Relaxed surfaces of Pt6InGa5 (P-62m)

Miller indices refer to the conventional cell with roughly a = 6.6 Å, c = 5.5 Å. A slab's termination, or an adsorbate's site, needn't be the most stable one. Unless it was free, the lattice is the bulk crystal's, which may come from another functional.

A (11-20) slab (15 Ga, 3 In and 18 Pt atoms), relaxed in r2SCAN with the first 19 atoms held:
36
Lattice="5.5182 0 0 0 11.4331 0 0 0 23.2017" pbc="T T F"
Ga 2.759 1.824 6.355
Ga 2.759 5.717 6.373
Ga 2.759 9.609 6.355
Pt 1.378 3.738 7.043
Pt 4.141 3.738 7.043
Pt 1.378 7.695 7.043
Pt 4.141 7.695 7.043
Pt 1.357 0 7.257
Pt 4.161 0 7.257
Ga 0 1.943 8.168
In 0 5.717 8.204
Ga 0 9.49 8.168
Ga 2.759 3.916 9.22
Ga 2.759 7.517 9.22
Ga 2.759 0 9.402
Pt 1.402 2.022 10.314
Pt 4.117 2.022 10.314
Pt 1.402 9.411 10.314
Pt 4.117 9.411 10.314
Pt 1.403 5.717 10.536
Pt 4.115 5.717 10.536
In 0 0 11.484
Ga 0 3.807 11.509
Ga 0 7.626 11.509
Ga 2.759 1.832 12.543
Ga 2.759 9.601 12.543
Ga 2.759 5.717 12.75
Pt 1.413 3.723 13.588
Pt 4.105 3.723 13.588
Pt 1.413 7.71 13.588
Pt 4.105 7.71 13.588
Pt 1.43 0 13.786
Pt 4.088 0 13.786
Ga 0 1.896 14.457
Ga 0 9.537 14.457
In 0 5.717 14.736

A (11-20) slab (15 Ga, 3 In and 18 Pt atoms), relaxed in r2SCAN with the first 21 atoms held:
36
Lattice="5.5182 0 0 0 11.4331 0 0 0 23.2017" pbc="T T F"
In 0 5.717 5.98
Ga 0 1.902 6.257
Ga 0 9.532 6.257
Pt 1.429 0 6.918
Pt 4.089 0 6.918
Pt 1.411 3.727 7.134
Pt 4.107 3.727 7.134
Pt 1.411 7.707 7.134
Pt 4.107 7.707 7.134
Ga 2.759 5.717 7.97
Ga 2.759 1.829 8.159
Ga 2.759 9.604 8.159
In 0 0 9.22
Ga 0 3.811 9.22
Ga 0 7.622 9.22
Pt 1.402 5.717 10.186
Pt 4.117 5.717 10.186
Pt 1.402 2.022 10.388
Pt 4.117 2.022 10.388
Pt 1.402 9.411 10.388
Pt 4.117 9.411 10.388
Ga 2.759 0 11.352
Ga 2.759 3.908 11.505
Ga 2.759 7.525 11.505
Ga 0 1.939 12.535
In 0 5.717 12.498
Ga 0 9.494 12.535
Pt 1.353 0 13.479
Pt 4.165 0 13.479
Pt 1.375 3.737 13.672
Pt 4.143 3.737 13.672
Pt 1.375 7.696 13.672
Pt 4.143 7.696 13.672
Ga 2.759 5.717 14.341
Ga 2.759 1.827 14.369
Ga 2.759 9.606 14.369

A (11-20) slab with H added as an adsorbate (30 Ga, 1 H, 6 In and 36 Pt atoms), relaxed in r2SCAN with the first 42 atoms held:
73
Lattice="11.0365 0 0 0 11.4331 0 0 0 23.2017" pbc="T T F"
In 0 5.717 5.98
In 5.518 5.717 5.98
Ga 0 1.902 6.257
Ga 5.518 1.902 6.257
Ga 0 9.532 6.257
Ga 5.518 9.532 6.257
Pt 1.429 0 6.918
Pt 4.089 0 6.918
Pt 6.947 0 6.918
Pt 9.607 0 6.918
Pt 1.411 3.727 7.134
Pt 4.107 3.727 7.134
Pt 6.93 3.727 7.134
Pt 9.625 3.727 7.134
Pt 1.411 7.707 7.134
Pt 4.107 7.707 7.134
Pt 6.93 7.707 7.134
Pt 9.625 7.707 7.134
Ga 2.759 5.717 7.97
Ga 8.277 5.717 7.97
Ga 2.759 1.829 8.159
Ga 8.277 1.829 8.159
Ga 2.759 9.604 8.159
Ga 8.277 9.604 8.159
In 0 0 9.22
In 5.518 0 9.22
Ga 0 3.811 9.22
Ga 5.518 3.811 9.22
Ga 0 7.622 9.22
Ga 5.518 7.622 9.22
Pt 1.402 5.717 10.186
Pt 4.117 5.717 10.186
Pt 6.92 5.717 10.186
Pt 9.635 5.717 10.186
Pt 1.402 2.022 10.388
Pt 4.117 2.022 10.388
Pt 6.92 2.022 10.388
Pt 9.635 2.022 10.388
Pt 1.402 9.411 10.388
Pt 4.117 9.411 10.388
Pt 6.92 9.411 10.388
Pt 9.635 9.411 10.388
Ga 2.756 11.43 11.355
Ga 8.28 11.43 11.355
Ga 2.747 3.912 11.477
Ga 8.289 3.912 11.477
Ga 2.755 7.526 11.507
Ga 8.281 7.526 11.507
Ga 0 1.913 12.533
Ga 5.518 1.88 12.541
In 0 5.673 12.498
In 5.518 5.714 12.504
Ga 0 9.469 12.542
Ga 5.518 9.462 12.523
Pt 1.351 11.413 13.481
Pt 4.163 11.378 13.482
Pt 6.873 11.378 13.482
Pt 9.685 11.413 13.481
Pt 4.129 3.708 13.606
Pt 6.908 3.708 13.606
Pt 1.371 7.66 13.671
Pt 4.139 7.691 13.673
Pt 6.897 7.691 13.673
Pt 9.665 7.66 13.671
Pt 1.395 3.708 13.773
Pt 9.642 3.708 13.773
Ga 2.793 5.705 14.343
Ga 8.244 5.705 14.343
Ga 2.796 1.781 14.379
Ga 8.24 1.781 14.379
Ga 2.731 9.577 14.384
Ga 8.305 9.577 14.384
H 0 3.742 14.82

A (11-20) slab with H added as an adsorbate (30 Ga, 1 H, 6 In and 36 Pt atoms), relaxed in r2SCAN with the first 38 atoms held:
73
Lattice="11.0365 0 0 0 11.4331 0 0 0 23.2017" pbc="T T F"
Ga 2.759 1.824 6.355
Ga 8.277 1.824 6.355
Ga 2.759 5.717 6.373
Ga 8.277 5.717 6.373
Ga 2.759 9.609 6.355
Ga 8.277 9.609 6.355
Pt 1.378 3.738 7.043
Pt 4.141 3.738 7.043
Pt 6.896 3.738 7.043
Pt 9.659 3.738 7.043
Pt 1.378 7.695 7.043
Pt 4.141 7.695 7.043
Pt 6.896 7.695 7.043
Pt 9.659 7.695 7.043
Pt 1.357 0 7.257
Pt 4.161 0 7.257
Pt 6.876 0 7.257
Pt 9.679 0 7.257
Ga 0 1.943 8.168
Ga 5.518 1.943 8.168
In 0 5.717 8.204
In 5.518 5.717 8.204
Ga 0 9.49 8.168
Ga 5.518 9.49 8.168
Ga 2.759 3.916 9.22
Ga 8.277 3.916 9.22
Ga 2.759 7.517 9.22
Ga 8.277 7.517 9.22
Ga 2.759 0 9.402
Ga 8.277 0 9.402
Pt 1.402 2.022 10.314
Pt 4.117 2.022 10.314
Pt 6.92 2.022 10.314
Pt 9.635 2.022 10.314
Pt 1.402 9.411 10.314
Pt 4.117 9.411 10.314
Pt 6.92 9.411 10.314
Pt 9.635 9.411 10.314
Pt 1.402 5.717 10.54
Pt 4.116 5.717 10.54
Pt 6.92 5.717 10.535
Pt 9.634 5.717 10.535
In 0.02 0 11.487
In 5.498 0 11.487
Ga 0.002 3.805 11.509
Ga 5.517 3.805 11.509
Ga 0.002 7.629 11.509
Ga 5.517 7.629 11.509
Ga 2.759 1.836 12.549
Ga 8.277 1.843 12.546
Ga 2.759 9.597 12.549
Ga 8.277 9.59 12.546
Ga 2.759 5.717 12.75
Ga 8.277 5.717 12.74
Pt 1.412 3.727 13.591
Pt 4.107 3.727 13.591
Pt 6.93 3.737 13.589
Pt 9.624 3.737 13.589
Pt 1.412 7.706 13.591
Pt 4.107 7.706 13.591
Pt 6.93 7.696 13.589
Pt 9.624 7.696 13.589
Pt 6.943 0 13.759
Pt 9.612 0 13.759
Pt 1.399 0 13.884
Pt 4.119 0 13.884
Ga 5.544 1.916 14.48
Ga 11.011 1.916 14.48
Ga 5.544 9.518 14.48
Ga 11.011 9.518 14.48
In 0.005 5.717 14.76
In 5.514 5.717 14.76
H 2.759 0 14.976

A (11-20) slab with H added as an adsorbate (30 Ga, 1 H, 6 In and 36 Pt atoms), relaxed in r2SCAN with the first 38 atoms held:
73
Lattice="11.0365 0 0 0 11.4331 0 0 0 23.2017" pbc="T T F"
Ga 2.759 1.824 6.355
Ga 8.277 1.824 6.355
Ga 2.759 5.717 6.373
Ga 8.277 5.717 6.373
Ga 2.759 9.609 6.355
Ga 8.277 9.609 6.355
Pt 1.378 3.738 7.043
Pt 4.141 3.738 7.043
Pt 6.896 3.738 7.043
Pt 9.659 3.738 7.043
Pt 1.378 7.695 7.043
Pt 4.141 7.695 7.043
Pt 6.896 7.695 7.043
Pt 9.659 7.695 7.043
Pt 1.357 0 7.257
Pt 4.161 0 7.257
Pt 6.876 0 7.257
Pt 9.679 0 7.257
Ga 0 1.943 8.168
Ga 5.518 1.943 8.168
In 0 5.717 8.204
In 5.518 5.717 8.204
Ga 0 9.49 8.168
Ga 5.518 9.49 8.168
Ga 2.759 3.916 9.22
Ga 8.277 3.916 9.22
Ga 2.759 7.517 9.22
Ga 8.277 7.517 9.22
Ga 2.759 0 9.402
Ga 8.277 0 9.402
Pt 1.402 2.022 10.314
Pt 4.117 2.022 10.314
Pt 6.92 2.022 10.314
Pt 9.635 2.022 10.314
Pt 1.402 9.411 10.314
Pt 4.117 9.411 10.314
Pt 6.92 9.411 10.314
Pt 9.635 9.411 10.314
Pt 1.406 5.719 10.546
Pt 4.117 5.73 10.548
Pt 6.92 5.73 10.548
Pt 9.63 5.719 10.546
In 0 0.004 11.475
Ga 0 3.809 11.491
Ga 5.518 3.81 11.5
Ga 0 7.625 11.514
Ga 5.518 7.642 11.513
In 5.518 11.42 11.475
Ga 2.709 9.621 12.506
Ga 8.328 9.621 12.506
Ga 2.779 1.847 12.567
Ga 8.258 1.847 12.567
Ga 2.802 5.765 12.782
Ga 8.234 5.765 12.782
Pt 4.119 3.737 13.588
Pt 6.917 3.737 13.588
Pt 1.422 3.764 13.561
Pt 9.615 3.764 13.561
Pt 1.418 7.73 13.593
Pt 9.618 7.73 13.593
Pt 4.116 7.848 13.583
Pt 6.92 7.848 13.583
Pt 1.44 0.024 13.773
Pt 9.597 0.024 13.773
Pt 4.101 11.32 13.776
Pt 6.935 11.32 13.776
Ga 5.518 1.838 14.357
Ga 0 1.931 14.395
Ga 0 9.563 14.451
In 0 5.734 14.723
In 5.518 5.794 14.658
Ga 5.518 9.518 14.881
H 5.518 9.473 16.441

A (11-20) slab with S added as an adsorbate (30 Ga, 6 In, 36 Pt and 1 S atoms), relaxed in r2SCAN with the first 38 atoms held:
73
Lattice="11.0365 0 0 0 11.4331 0 0 0 23.2017" pbc="T T F"
Ga 2.759 1.824 6.355
Ga 8.277 1.824 6.355
Ga 2.759 5.717 6.373
Ga 8.277 5.717 6.373
Ga 2.759 9.609 6.355
Ga 8.277 9.609 6.355
Pt 1.378 3.738 7.043
Pt 4.141 3.738 7.043
Pt 6.896 3.738 7.043
Pt 9.659 3.738 7.043
Pt 1.378 7.695 7.043
Pt 4.141 7.695 7.043
Pt 6.896 7.695 7.043
Pt 9.659 7.695 7.043
Pt 1.357 0 7.257
Pt 4.161 0 7.257
Pt 6.876 0 7.257
Pt 9.679 0 7.257
Ga 0 1.943 8.168
Ga 5.518 1.943 8.168
In 0 5.717 8.204
In 5.518 5.717 8.204
Ga 0 9.49 8.168
Ga 5.518 9.49 8.168
Ga 2.759 3.916 9.22
Ga 8.277 3.916 9.22
Ga 2.759 7.517 9.22
Ga 8.277 7.517 9.22
Ga 2.759 0 9.402
Ga 8.277 0 9.402
Pt 1.402 2.022 10.314
Pt 4.117 2.022 10.314
Pt 6.92 2.022 10.314
Pt 9.635 2.022 10.314
Pt 1.402 9.411 10.314
Pt 4.117 9.411 10.314
Pt 6.92 9.411 10.314
Pt 9.635 9.411 10.314
Pt 1.404 5.704 10.545
Pt 4.101 5.675 10.519
Pt 6.935 5.675 10.519
Pt 9.632 5.704 10.545
Ga 5.518 7.586 11.337
In 0 0.016 11.48
Ga 0 3.794 11.504
Ga 0 7.618 11.485
In 5.518 11.416 11.506
Ga 5.518 3.796 11.552
Ga 2.687 9.655 12.508
Ga 8.349 9.655 12.508
Ga 2.87 1.855 12.622
Ga 8.166 1.855 12.622
Ga 2.782 5.72 12.781
Ga 8.254 5.72 12.781
Pt 4.105 7.781 13.334
Pt 6.932 7.781 13.334
Pt 1.426 3.731 13.574
Pt 9.61 3.731 13.574
Pt 1.415 7.725 13.559
Pt 9.621 7.725 13.559
Pt 4.149 3.802 13.676
Pt 6.887 3.802 13.676
Pt 1.449 0.043 13.78
Pt 9.588 0.043 13.78
Pt 4.127 11.25 13.845
Pt 6.91 11.25 13.845
Ga 5.518 1.822 14.37
Ga 0 1.924 14.44
Ga 0 9.569 14.394
In 0 5.726 14.681
Ga 5.518 9.302 14.817
In 5.518 5.949 14.854
S 5.518 7.844 16.536

A (11-20) slab with S added as an adsorbate (30 Ga, 6 In, 36 Pt and 1 S atoms), relaxed in r2SCAN with the first 42 atoms held:
73
Lattice="11.0365 0 0 0 11.4331 0 0 0 23.2017" pbc="T T F"
In 0 5.717 5.98
In 5.518 5.717 5.98
Ga 0 1.902 6.257
Ga 5.518 1.902 6.257
Ga 0 9.532 6.257
Ga 5.518 9.532 6.257
Pt 1.429 0 6.918
Pt 4.089 0 6.918
Pt 6.947 0 6.918
Pt 9.607 0 6.918
Pt 1.411 3.727 7.134
Pt 4.107 3.727 7.134
Pt 6.93 3.727 7.134
Pt 9.625 3.727 7.134
Pt 1.411 7.707 7.134
Pt 4.107 7.707 7.134
Pt 6.93 7.707 7.134
Pt 9.625 7.707 7.134
Ga 2.759 5.717 7.97
Ga 8.277 5.717 7.97
Ga 2.759 1.829 8.159
Ga 8.277 1.829 8.159
Ga 2.759 9.604 8.159
Ga 8.277 9.604 8.159
In 0 0 9.22
In 5.518 0 9.22
Ga 0 3.811 9.22
Ga 5.518 3.811 9.22
Ga 0 7.622 9.22
Ga 5.518 7.622 9.22
Pt 1.402 5.717 10.186
Pt 4.117 5.717 10.186
Pt 6.92 5.717 10.186
Pt 9.635 5.717 10.186
Pt 1.402 2.022 10.388
Pt 4.117 2.022 10.388
Pt 6.92 2.022 10.388
Pt 9.635 2.022 10.388
Pt 1.402 9.411 10.388
Pt 4.117 9.411 10.388
Pt 6.92 9.411 10.388
Pt 9.635 9.411 10.388
Ga 8.294 11.432 11.362
Ga 2.701 0.004 11.455
Ga 8.287 3.907 11.511
Ga 2.764 7.525 11.481
Ga 8.284 7.521 11.459
Ga 2.723 3.897 11.566
Ga 5.555 1.953 12.526
Ga 10.997 1.975 12.483
In 0.067 5.614 12.532
In 5.503 5.731 12.501
Ga 5.487 9.53 12.544
Ga 0.092 9.661 12.578
Pt 4.19 0.053 13.514
Pt 9.67 0.074 13.509
Pt 6.882 11.431 13.483
Pt 1.353 0.18 13.637
Pt 1.377 7.706 13.615
Pt 4.132 7.711 13.647
Pt 6.91 7.722 13.605
Pt 9.716 7.718 13.553
Pt 4.168 3.725 13.677
Pt 9.64 3.724 13.695
Pt 6.896 3.782 13.676
Pt 1.395 3.614 13.782
Ga 2.742 5.694 14.266
Ga 8.321 5.77 14.267
Ga 2.733 9.648 14.282
Ga 8.33 9.597 14.29
Ga 8.212 1.85 14.42
Ga 3.165 1.831 14.84
S 1.085 1.855 15.57

A (11-20) slab (30 Ga, 6 In and 36 Pt atoms), relaxed in r2SCAN with the first 38 atoms held:
72
Lattice="11.0365 0 0 0 11.4331 0 0 0 23.2017" pbc="T T F"
Ga 2.759 1.824 6.355
Ga 8.277 1.824 6.355
Ga 2.759 5.717 6.373
Ga 8.277 5.717 6.373
Ga 2.759 9.609 6.355
Ga 8.277 9.609 6.355
Pt 1.378 3.738 7.043
Pt 4.141 3.738 7.043
Pt 6.896 3.738 7.043
Pt 9.659 3.738 7.043
Pt 1.378 7.695 7.043
Pt 4.141 7.695 7.043
Pt 6.896 7.695 7.043
Pt 9.659 7.695 7.043
Pt 1.357 0 7.257
Pt 4.161 0 7.257
Pt 6.876 0 7.257
Pt 9.679 0 7.257
Ga 0 1.943 8.168
Ga 5.518 1.943 8.168
In 0 5.717 8.204
In 5.518 5.717 8.204
Ga 0 9.49 8.168
Ga 5.518 9.49 8.168
Ga 2.759 3.916 9.22
Ga 8.277 3.916 9.22
Ga 2.759 7.517 9.22
Ga 8.277 7.517 9.22
Ga 2.759 0 9.402
Ga 8.277 0 9.402
Pt 1.402 2.022 10.314
Pt 4.117 2.022 10.314
Pt 6.92 2.022 10.314
Pt 9.635 2.022 10.314
Pt 1.402 9.411 10.314
Pt 4.117 9.411 10.314
Pt 6.92 9.411 10.314
Pt 9.635 9.411 10.314
Pt 1.403 5.718 10.537
Pt 4.115 5.719 10.538
Pt 6.921 5.719 10.538
Pt 9.634 5.718 10.537
In 0 -0.001 11.481
Ga 0 3.806 11.503
Ga 5.518 3.807 11.502
Ga 0 7.629 11.51
Ga 5.518 7.63 11.511
In 5.518 11.431 11.481
Ga 2.761 1.837 12.549
Ga 8.276 1.837 12.549
Ga 2.756 9.598 12.543
Ga 8.28 9.598 12.543
Ga 2.758 5.725 12.754
Ga 8.279 5.725 12.754
Pt 1.412 3.73 13.582
Pt 4.106 3.733 13.581
Pt 6.931 3.733 13.581
Pt 9.624 3.73 13.582
Pt 1.411 7.713 13.591
Pt 4.106 7.715 13.589
Pt 6.93 7.715 13.589
Pt 9.626 7.713 13.591
Pt 1.43 0 13.782
Pt 9.606 0 13.782
Pt 4.088 11.431 13.782
Pt 6.948 11.431 13.782
Ga 0 1.899 14.44
Ga 5.518 1.899 14.431
Ga 0 9.542 14.46
Ga 5.518 9.54 14.465
In 0 5.717 14.739
In 5.518 5.721 14.735
